Relaxed structures: P2/c InTaO4(11-1) on P21/c Ba2TiO4(001)

2 cells of InTaO4(11-1) on 2 of Ba2TiO4(001), with [011] along [010]; the film is strained by +3.3% and −5.0% in the plane and +1.1% along its normal. The learned potential PET-MAD placed the film on the substrate, for up to three pairs of terminations. DFT then relaxed up to 6 Å on each side of the interface, with the rest of the substrate held and the rest of the film rigid, and the same atoms of each slab alone.

The interface (32 Ba, 24 In, 160 O, 24 Ta and 16 Ti atoms), relaxed in r2SCAN+rVV10:
256
Lattice="0 7.6536 0 -12.191 0 0 0 0 51.84" pbc="T T F"
Ba -12.12 3.525 6.535
Ba -6.025 3.525 6.535
O -7.677 1.7 6.942
O -1.581 1.7 6.942
O -10.683 1.336 7.054
O -4.588 1.336 7.054
O -9.591 3.996 7.553
O -3.496 3.996 7.553
O -6.742 5.918 7.62
O -0.647 5.918 7.62
Ti -9.234 2.198 7.675
Ti -3.138 2.198 7.675
Ba -9.338 6.546 7.745
Ba -3.242 6.546 7.745
Ba -6.311 1.068 9.211
Ba -0.216 1.068 9.211
O -12.187 3.618 9.216
O -6.091 3.618 9.216
Ti -6.415 5.392 9.302
Ti -0.319 5.392 9.302
O -9.06 1.499 9.372
O -2.964 1.499 9.372
O -11.006 6.275 9.87
O -4.91 6.275 9.87
O -7.853 5.856 10.333
O -1.757 5.856 10.333
Ba -9.692 3.822 10.598
Ba -3.596 3.822 10.598
Ba -9.459 0.004 11.671
Ba -3.363 0.004 11.671
O -11.251 2.032 11.792
O -5.156 2.032 11.792
O -8.1 2.486 12.297
O -2.005 2.486 12.297
Ti -6.568 1.687 12.884
Ti -0.472 1.687 12.884
Ba -6.735 5.032 12.958
Ba -0.639 5.032 12.958
O -10.148 5.209 12.979
O -4.052 5.209 12.979
O -6.846 7.57 13.04
O -0.75 7.57 13.04
O -9.563 0.083 14.461
O -3.468 0.083 14.461
O -6.261 2.444 14.522
O -0.166 2.444 14.522
Ba -9.674 2.622 14.543
Ba -3.579 2.622 14.543
Ti -9.841 5.966 14.617
Ti -3.746 5.966 14.617
O -8.309 5.168 15.203
O -2.213 5.168 15.203
O -11.253 5.622 15.708
O -5.158 5.622 15.708
Ba -6.951 7.65 15.83
Ba -0.855 7.65 15.83
Ba -6.724 3.823 16.91
Ba -0.628 3.823 16.91
O -8.517 1.795 17.032
O -2.421 1.795 17.032
O -11.461 1.341 17.536
O -5.365 1.341 17.536
Ti -9.928 2.139 18.123
Ti -3.833 2.139 18.123
O -7.413 6.271 18.218
O -1.317 6.271 18.218
Ba -10.095 6.448 18.197
Ba -4 6.448 18.197
O -10.206 3.91 18.279
O -4.111 3.91 18.279
O -6.828 3.744 19.7
O -0.733 3.744 19.7
Ba -6.939 1.205 19.782
Ba -0.844 1.205 19.782
O -9.622 1.383 19.761
O -3.527 1.383 19.761
Ti -7.106 5.514 19.856
Ti -1.011 5.514 19.856
O -11.67 6.312 20.443
O -5.574 6.312 20.443
O -8.518 5.859 20.947
O -2.423 5.859 20.947
Ba -10.311 3.83 21.069
Ba -4.216 3.83 21.069
O -11.914 1.873 22.023
Ba -10.085 0.027 22.107
Ba -3.949 0.101 22.244
O -5.776 2.126 22.297
O -2.581 2.558 22.658
O -8.658 2.687 22.813
Ti -1.062 1.8 23.242
Ti -7.2 1.708 23.345
Ba -7.236 5.062 23.288
O -7.604 7.61 23.255
O -10.96 5.441 23.448
Ba -1.367 5.108 23.705
O -1.544 0.116 23.761
O -3.957 4.976 24.411
O -0.49 2.699 24.707
O -4.974 7.601 24.798
O -10.261 0.237 25.027
O -6.987 2.253 25.063
Ba -10.03 2.88 25.114
Ti -10.479 6.098 25.055
O -8.863 5.289 25.213
Ba -4.448 2.515 25.615
Ti -4.319 6.202 25.689
Ba -7.428 7.352 26.023
Ba -0.685 0.576 26.195
O -11.954 5.788 26.15
O -5.608 5.429 26.746
O -2.899 6.783 26.752
O -2.514 1.754 27.675
O -4.957 0.514 27.789
O -10.633 3.941 27.766
O -8.443 5.601 28.032
O -1.805 4.401 28.152
O -8.011 0.742 28.298
In -0.022 5.463 28.256
Ta -3.243 7.543 28.546
O -4.596 3.328 28.605
O -10.691 7.143 28.63
O -7.369 3.423 28.752
In -5.85 5.068 28.826
O -1.22 7.289 28.754
In -6.156 1.731 28.891
Ta -2.714 3.077 29.038
Ta -9.255 3.786 28.996
Ta -8.825 6.99 29.205
In -11.908 0.976 29.458
O -4.006 6.104 29.508
O -10.046 2.201 29.735
O -0.834 2.611 29.924
O -3.312 1.23 30.034
O -6.91 6.496 29.989
O -9.555 5.14 30.254
O -0.198 5.279 30.788
O -6.238 1.429 30.915
O -2.695 3.857 30.939
O -8.768 0.01 31.089
O -5.683 4.226 31.182
O -11.711 0.394 31.413
In -3.869 5.346 31.726
O -8.332 3.079 31.819
Ta -0.841 3.439 31.759
In -9.888 1.546 31.875
O -2.264 6.866 31.865
Ta -6.9 7.213 31.856
In -3.448 0.933 32.146
O -11.173 3.219 32.102
O -5.029 7.041 32.107
Ta -6.46 2.876 32.202
Ta -0.425 6.562 32.202
In -9.574 4.728 32.304
O -1.637 2.023 32.714
O -7.695 5.771 32.765
O -4.63 2.404 33.017
O -10.75 6.201 33.059
O -7.168 0.987 33.165
O -1.073 4.813 33.165
O -10.055 1.198 33.92
O -3.959 5.025 33.92
O -6.47 3.607 34.064
O -0.374 7.434 34.064
O -3.371 0.194 34.343
O -9.467 4.021 34.343
In -1.531 1.273 34.883
Ta -4.606 3.18 34.884
In -7.627 5.1 34.883
Ta -10.701 7.007 34.884
O -12.13 2.802 34.985
O -6.034 6.629 34.985
O -2.742 2.976 35.169
O -8.837 6.803 35.169
In -7.248 0.676 35.273
Ta -10.268 2.594 35.27
In -1.153 4.503 35.273
Ta -4.172 6.421 35.27
O -5.404 1.753 35.812
O -11.5 5.58 35.812
O -8.4 2.171 36.09
O -2.304 5.998 36.09
O -10.911 0.75 36.235
O -4.816 4.577 36.235
O -1.607 0.962 36.99
O -7.702 4.788 36.99
O -10.213 3.37 37.134
O -4.117 7.197 37.134
O -1.018 3.784 37.413
O -7.114 7.611 37.413
In -5.274 1.036 37.953
Ta -8.348 2.943 37.954
In -11.369 4.863 37.953
Ta -2.253 6.77 37.954
O -3.681 2.565 38.055
O -9.777 6.392 38.055
O -6.484 2.739 38.239
O -0.389 6.566 38.239
In -10.991 0.439 38.343
Ta -1.819 2.358 38.34
In -4.895 4.266 38.343
Ta -7.915 6.185 38.34
O -9.147 1.516 38.883
O -3.051 5.343 38.883
O -12.142 1.935 39.16
O -6.047 5.762 39.16
O -2.463 0.513 39.305
O -8.558 4.34 39.305
O -5.349 0.725 40.06
O -11.445 4.552 40.06
O -1.764 3.134 40.204
O -7.86 6.96 40.204
O -4.771 3.547 40.47
O -10.867 7.374 40.47
In -9.018 0.822 40.946
In -2.922 4.649 40.946
Ta -12.104 2.735 41.023
Ta -6.009 6.562 41.023
O -7.433 2.342 41.127
O -1.337 6.168 41.127
O -10.25 2.494 41.339
O -4.155 6.32 41.339
In -2.58 0.197 41.438
Ta -5.557 2.13 41.42
In -8.675 4.023 41.438
Ta -11.653 5.957 41.42
O -0.734 1.303 41.938
O -6.829 5.13 41.938
O -3.755 1.663 42.261
O -9.851 5.489 42.261
O -6.243 0.264 42.386
O -0.147 4.091 42.386
O -9.124 0.44 42.99
O -3.028 4.267 42.99
O -5.576 2.888 43.282
O -11.671 6.715 43.282
O -8.538 3.311 43.611
O -2.443 7.138 43.611
In -0.588 0.635 43.99
In -6.684 4.462 43.99
Ta -3.737 2.373 44.217
Ta -9.832 6.199 44.217
Ta -9.289 1.683 44.354
Ta -3.194 5.51 44.354
In -6.346 0.032 44.527
O -11.244 2.121 44.458
In -0.251 3.859 44.527
O -5.149 5.948 44.458
O -1.809 2.217 44.561
O -7.904 6.043 44.561
O -4.583 1.024 45.098
O -10.679 4.851 45.098
O -10.091 0.015 45.313
O -7.731 1.348 45.323
O -3.995 3.842 45.313
O -1.636 5.175 45.323

The strained slab of P2/c InTaO4(11-1) alone (24 In, 96 O and 24 Ta atoms), relaxed in r2SCAN+rVV10:
144
Lattice="0 7.6536 0 -12.191 0 0 0 0 30.72" pbc="T T F"
O -4.761 0.362 6.64
O -10.856 4.189 6.64
O -2.401 1.699 6.656
O -8.496 5.525 6.656
O -7.908 0.695 6.87
O -1.812 4.521 6.87
In -6.139 1.681 7.444
O -4.578 3.323 7.409
In -0.043 5.508 7.444
O -10.673 7.149 7.409
O -7.34 3.418 7.517
O -1.245 7.245 7.517
Ta -3.201 0.032 7.608
Ta -9.297 3.859 7.608
Ta -2.656 3.172 7.753
Ta -8.751 6.999 7.753
In -11.906 1.076 7.982
In -5.811 4.903 7.982
O -10.053 2.235 8.363
O -3.957 6.061 8.363
O -0.82 2.661 8.687
O -6.915 6.488 8.687
O -3.377 1.273 8.973
O -9.472 5.1 8.973
O -6.253 1.452 9.585
O -0.158 5.279 9.585
O -8.747 0.05 9.708
O -2.651 3.876 9.708
O -11.764 0.413 10.031
O -5.668 4.24 10.031
In -9.92 1.526 10.531
In -3.824 5.353 10.531
O -8.34 3.055 10.623
Ta -0.847 3.415 10.55
O -2.244 6.882 10.623
Ta -6.942 7.242 10.55
O -11.164 3.206 10.849
O -5.069 7.033 10.849
In -3.48 0.895 11.024
Ta -6.488 2.807 10.951
In -9.576 4.722 11.024
Ta -0.392 6.634 10.951
O -1.63 1.996 11.496
O -7.726 5.822 11.496
O -4.636 2.408 11.784
O -10.731 6.235 11.784
O -7.158 0.996 11.911
O -1.062 4.822 11.911
O -10.044 1.207 12.666
O -3.949 5.034 12.666
O -6.459 3.616 12.81
O -0.364 7.443 12.81
O -3.361 0.203 13.09
O -9.456 4.03 13.09
In -1.52 1.282 13.629
Ta -4.595 3.189 13.63
In -7.616 5.109 13.629
Ta -10.691 7.016 13.63
O -12.119 2.811 13.731
O -6.024 6.638 13.731
O -2.731 2.985 13.915
O -8.827 6.811 13.915
In -7.238 0.685 14.019
Ta -10.257 2.603 14.016
In -1.142 4.511 14.019
Ta -4.162 6.43 14.016
O -5.394 1.762 14.559
O -11.489 5.589 14.559
O -8.389 2.18 14.836
O -2.294 6.007 14.836
O -10.901 0.759 14.981
O -4.805 4.586 14.981
O -1.596 0.971 15.736
O -7.692 4.797 15.736
O -10.202 3.379 15.88
O -4.107 7.206 15.88
O -1.008 3.793 16.16
O -7.103 7.62 16.16
In -5.263 1.045 16.699
Ta -8.338 2.952 16.7
In -11.359 4.872 16.699
Ta -2.243 6.779 16.7
O -3.671 2.574 16.801
O -9.766 6.401 16.801
O -6.474 2.748 16.985
O -0.378 6.575 16.985
In -10.98 0.448 17.089
Ta -1.809 2.367 17.086
In -4.885 4.275 17.089
Ta -7.904 6.194 17.086
O -9.136 1.525 17.629
O -3.041 5.352 17.629
O -12.132 1.944 17.906
O -6.036 5.771 17.906
O -2.452 0.522 18.051
O -8.548 4.349 18.051
O -5.339 0.734 18.806
O -11.434 4.561 18.806
O -1.754 3.143 18.95
O -7.849 6.969 18.95
O -4.761 3.556 19.216
O -10.856 7.383 19.216
In -9.007 0.831 19.692
In -2.912 4.658 19.692
Ta -12.094 2.744 19.769
Ta -5.998 6.571 19.769
O -7.422 2.351 19.873
O -1.327 6.177 19.873
O -10.24 2.502 20.085
O -4.144 6.329 20.085
In -2.569 0.205 20.184
Ta -5.547 2.139 20.166
In -8.665 4.032 20.184
Ta -11.642 5.966 20.166
O -0.723 1.312 20.684
O -6.819 5.139 20.684
O -3.745 1.671 21.007
O -9.84 5.498 21.007
O -6.232 0.273 21.132
O -0.137 4.1 21.132
O -9.113 0.449 21.736
O -3.018 4.276 21.736
O -5.565 2.897 22.028
O -11.661 6.724 22.028
O -8.528 3.32 22.357
O -2.432 7.147 22.357
In -0.578 0.643 22.736
In -6.673 4.47 22.736
Ta -3.727 2.381 22.963
Ta -9.822 6.208 22.963
Ta -9.279 1.692 23.1
Ta -3.183 5.519 23.1
O -11.234 2.13 23.204
O -5.138 5.957 23.204
In -6.335 0.041 23.273
O -1.798 2.226 23.307
In -0.24 3.868 23.273
O -7.894 6.052 23.307
O -4.573 1.033 23.844
O -10.668 4.86 23.844
O -10.081 0.024 24.059
O -7.721 1.357 24.069
O -3.985 3.851 24.059
O -1.625 5.184 24.069
